Relaxed structures from a DFT study of interstitial H in amorphous In2O3

They can include metastable forms and reference structures, such as a clean host or a free molecule. Learned potentials proposed many of the starting structures, and made any amorphous part.

A periodic cell (1 H, 72 In and 108 O atoms, charge -1), relaxed in HSE06:
181
Lattice="13.5936 0 0 0 13.5936 0 0 0 13.5936" pbc="T T T"
O 6.309 3.688 0.016
O 9.816 4.291 0.054
In 10.912 8.929 0.222
O 3.534 11.52 0.221
O 3.704 2.844 0.319
In 11.643 12.991 0.341
O 0.129 12.456 0.412
O 8.29 11.879 0.501
O 1.153 6.637 0.635
In 7.431 10.085 0.571
O 12.801 4.584 0.673
In 5.74 7.239 0.734
O 4.094 8.554 0.675
O 12.098 1.481 0.927
O 9.673 0.392 0.958
O 11.858 7.081 0.972
In 7.956 4.714 1.056
O 5.674 0.586 1.271
In 4.663 4.421 1.314
O 13.051 9.578 1.308
In 10.98 5.302 1.509
In 2.548 9.832 1.541
O 2.597 0.177 1.617
In 0.458 0.863 1.607
In 1.107 4.721 1.708
In 10.162 2.204 1.847
O 7.048 8.479 1.826
O 1.3 2.744 1.891
In 4.46 12.483 1.868
O 6.237 5.627 2.094
In 13.565 7.651 2.123
O 10.158 9.427 2.102
O 8.184 2.904 2.2
O 6.02 10.959 2.188
O 3.05 5.261 2.331
O 9.179 6.131 2.259
In 9.147 12.345 2.304
In 3.195 2 2.42
O 11.253 12.174 2.423
In 6.626 1.665 2.867
O 10.925 3.811 2.945
In 11.935 10.203 2.936
O 4.977 2.931 2.952
In 8.884 8.05 2.994
O 1.756 8.473 2.995
O 3.205 11.049 3.002
O 7.98 0.113 3.446
O 0.538 5.815 3.438
In 5.732 9.184 3.457
O 0.021 0.575 3.556
O 8.399 10.94 3.717
O 4.644 7.423 3.792
O 4.883 13.189 3.838
O 10.669 1.281 3.862
In 2.702 6.658 3.908
O 12.641 8.377 3.864
In 6.27 6.064 4.128
In 6.639 12.085 4.071
H 11.169 2.055 4.163
In 12.024 13.091 4.203
O 2.57 2.341 4.376
O 7.266 7.918 4.413
O 13.128 11.103 4.47
In 10.247 4.796 4.701
In 0.829 9.203 4.828
O 9.889 8.605 4.873
In 3.577 11.81 4.902
O 5.43 10.5 5.009
O 8.197 5.516 5.132
In 9.021 0.868 5.218
In 0.939 1.409 5.249
O 7.129 1.885 5.319
In 0.477 4.785 5.268
O 10.291 12.569 5.327
O 5.609 4.58 5.386
In 4.043 3.196 5.503
O 2.615 5.019 5.468
In 11.59 7.42 5.472
In 9.377 10.615 5.511
O 2.041 13.139 5.6
O 1.845 7.558 5.713
O 13.298 3.028 5.838
O 9.55 3.128 5.91
O 2.067 10.482 5.975
In 7.429 3.828 6.133
O 7.156 12.523 6.088
O 12.803 13.565 6.148
In 8.463 7.45 6.198
In 0.495 11.89 6.286
O 4.515 1.379 6.427
O 12.991 6.067 6.525
O 12.929 8.921 6.507
O 7.945 9.528 6.78
In 6.322 0.656 6.901
In 6.192 10.86 7.024
O 4.331 12.008 6.962
O 10.33 6.998 7.172
O 9.215 0.574 7.281
O 1.584 1.668 7.311
In 3.256 5.704 7.323
In 3.062 0.201 7.392
O 10.396 10.69 7.351
In 11.166 13.05 7.385
In 0.649 7.579 7.491
O 4.095 3.883 7.586
O 7.38 6.762 7.832
In 3.12 10.415 7.887
In 9.696 2.649 8.02
In 13.432 2.258 8.115
O 13.032 11.566 8.063
O 11.49 1.611 8.196
O 7.707 3.611 8.194
In 11.736 5.658 8.216
O 5.042 9.586 8.217
In 12.06 9.731 8.253
O 1.636 6.085 8.632
O 1.759 9.024 8.639
In 8.889 9.881 8.631
O 4.161 6.914 8.656
O 2.251 12.196 8.686
O 7.464 11.466 8.76
O 6.793 0.817 8.901
O 13.147 4.173 8.906
In 5.963 7.822 8.939
O 10.198 4.531 9.033
O 12.488 7.643 8.952
O 3.964 0.844 9.157
In 8.531 13.267 9.19
In 4.108 2.854 9.3
In 8.238 5.474 9.254
O 10.61 12.715 9.384
O 13.383 0.752 9.839
O 9.278 1.587 9.937
In 2.595 7.622 9.892
O 10.579 9.618 9.9
In 0.467 12.387 9.851
O 7.502 9.016 9.99
In 7.342 2.345 10.311
In 0.921 4.811 10.303
In 11.354 1.068 10.367
O 2.495 3.42 10.391
O 6.582 6.464 10.478
In 3.634 13.01 10.514
O 9.467 6.699 10.706
In 11.301 7.696 10.68
O 5.477 3.232 10.831
In 6.797 10.884 10.759
O 4.828 11.409 10.911
O 8.145 4.196 11.029
O 12.906 11.082 10.964
In 10.799 11.437 11.135
O 8.523 12.031 11.144
O 11.96 5.729 11.311
O 1.432 6.636 11.399
O 3.754 8.335 11.407
O 1.932 12.216 11.387
In 10.219 4.464 11.482
O 11.458 2.778 11.574
In 7.93 7.735 11.702
In 6.132 4.974 11.903
O 7.147 1.085 12.063
O 10.756 13.428 12.054
O 3.694 0.789 12.173
In 2.387 2.62 12.307
O 0.801 4.092 12.293
O 12.37 8.404 12.305
In 4.137 10.075 12.438
O 6.278 9.67 12.492
In 8.648 13.459 12.747
In 13.211 6.317 12.829
In 13.486 10.383 12.889
O 0.899 1.348 13.028
In 12.879 2.828 13.04
In 2.776 7.288 13.007
O 8.977 8.935 13.024
In 5.441 1.712 13.117
O 4.445 5.892 13.218
O 7.264 6.355 13.176
O 1.766 9.453 13.237
O 11.302 10.962 13.164
In 2.102 13.091 13.223

A periodic cell (72 In and 108 O atoms), relaxed in r2SCAN:
180
Lattice="13.5936 0 0 0 13.5936 0 0 0 13.5936" pbc="T T T"
O 6.372 3.653 0.067
O 9.796 4.438 0.056
In 10.904 8.913 0.19
O 3.717 2.864 0.285
O 3.436 11.511 0.273
O 0.168 12.37 0.299
In 11.693 12.951 0.312
O 8.521 11.864 0.53
In 7.48 10.156 0.593
O 12.794 4.586 0.689
O 1.17 6.67 0.725
In 5.783 7.28 0.725
O 9.674 0.512 0.892
O 12.148 1.449 0.925
O 4.101 8.605 0.855
O 11.903 7.136 1.035
In 7.961 4.728 1.066
O 5.632 0.657 1.299
In 4.685 4.434 1.323
In 11.012 5.332 1.522
O 13.507 9.649 1.466
In 2.203 9.893 1.547
In 0.493 0.859 1.605
O 2.588 0.15 1.65
In 1.118 4.713 1.703
In 4.452 12.523 1.835
O 1.326 2.739 1.862
O 7.019 8.553 1.858
In 10.369 2.094 2.037
O 6.269 5.656 2.102
O 10.333 9.343 2.123
O 6.027 11.05 2.066
O 3.053 5.234 2.35
In 13.556 7.61 2.297
In 3.221 2.003 2.411
O 11.381 12.143 2.352
In 9.272 12.54 2.369
O 9.238 6.034 2.533
O 8.305 3.08 2.567
In 12.092 10.225 2.942
In 6.552 1.679 2.999
O 4.97 2.997 2.954
O 11.059 3.834 3.002
In 8.836 8.153 3.022
O 3.376 10.783 3.025
O 1.797 8.406 3.134
In 5.166 9.347 3.143
O 7.826 0.084 3.402
O 0.475 5.8 3.438
O 0.011 0.605 3.536
O 10.382 0.832 3.713
O 8.553 10.973 3.66
O 4.578 7.46 3.805
O 4.892 13.173 3.831
In 2.696 6.592 3.937
In 6.684 11.969 3.987
In 9.37 4.275 4.099
In 6.191 6.136 4.139
O 12.689 8.437 4.068
In 11.996 13.141 4.209
O 2.564 2.294 4.365
O 7.291 7.867 4.439
O 13.31 11.145 4.441
O 9.882 8.596 4.857
In 0.981 9.201 4.946
O 5.421 10.474 4.941
In 3.633 11.843 4.929
In 8.904 0.82 5.21
In 0.886 1.461 5.246
O 8.024 5.379 5.195
O 6.934 1.8 5.292
In 0.331 4.866 5.304
O 5.441 4.656 5.385
O 2.475 5.003 5.444
In 3.871 3.277 5.585
In 9.39 10.588 5.554
O 10.505 12.351 5.561
O 2.094 13.18 5.604
O 9.308 3.004 5.825
O 13.253 3.095 5.936
O 2.018 7.541 5.95
In 11.594 8.053 5.92
O 2.219 10.536 6.041
O 7.306 12.46 6.004
O 12.899 0.111 6.097
In 8.427 7.379 6.145
In 7.128 3.721 6.227
In 0.528 11.927 6.251
O 12.928 6.28 6.479
O 4.49 1.597 6.653
O 13.208 9.21 6.719
O 7.937 9.49 6.747
In 6.129 0.425 6.845
O 10.29 6.778 6.971
In 6.252 10.81 6.956
O 4.559 12.243 6.956
O 9.261 0.572 7.246
In 3.173 5.925 7.23
O 1.609 1.773 7.306
O 10.577 9.902 7.295
In 3.037 0.267 7.423
In 11.293 13.229 7.396
O 4.024 4.103 7.612
In 0.643 7.636 7.653
O 7.398 6.773 7.856
In 9.624 2.637 7.96
In 3.153 10.409 7.974
O 13.01 11.799 8.014
In 13.443 2.347 8.113
In 11.679 5.628 8.121
O 11.484 1.687 8.216
O 7.599 3.552 8.245
O 5.072 9.654 8.238
In 8.938 9.708 8.616
In 12.242 9.935 8.63
O 1.632 6.138 8.723
O 4.129 7.027 8.652
O 7.548 11.364 8.726
O 2.298 12.213 8.667
O 6.755 0.705 8.833
O 1.742 9.112 8.83
O 13.111 4.253 8.895
O 12.405 7.671 8.93
O 10.143 4.501 8.991
In 5.956 7.823 8.962
In 8.53 13.212 9.104
O 3.883 0.893 9.233
In 4.054 2.917 9.226
In 8.185 5.428 9.265
O 10.59 12.6 9.296
In 0.476 12.463 9.821
O 13.361 0.812 9.858
O 9.244 1.534 9.904
In 2.638 7.652 10.005
O 7.493 8.967 10.002
O 10.5 9.568 10.062
In 7.269 2.271 10.248
O 2.415 3.41 10.35
In 0.885 4.86 10.332
In 11.313 1.097 10.371
O 6.568 6.426 10.492
In 3.641 12.98 10.52
O 9.465 6.628 10.741
In 11.303 7.645 10.712
In 6.79 10.86 10.729
O 12.871 10.907 10.657
O 5.412 3.187 10.856
O 4.805 11.359 10.941
O 8.108 4.125 11.032
In 10.706 11.412 11.139
O 8.51 12.022 11.16
O 12.001 5.715 11.348
O 1.878 12.161 11.362
In 10.186 4.494 11.491
O 1.444 6.661 11.482
O 3.897 8.257 11.504
O 11.409 2.789 11.607
In 7.919 7.722 11.715
In 6.152 4.922 11.916
O 7.098 1.036 12.026
O 10.793 13.381 12.025
O 3.668 0.736 12.203
In 2.393 2.619 12.271
O 0.814 4.122 12.336
O 12.429 8.393 12.33
O 6.306 9.667 12.527
In 4.138 10.051 12.532
In 13.556 10.339 12.725
In 8.639 13.472 12.748
In 13.263 6.336 12.874
O 0.893 1.342 13.009
In 12.884 2.833 13.031
O 8.983 8.923 13.037
In 5.428 1.715 13.096
In 2.811 7.28 13.101
O 1.842 9.422 13.096
O 11.454 10.896 13.107
O 7.304 6.337 13.198
In 2.093 13.091 13.194
O 4.484 5.893 13.257
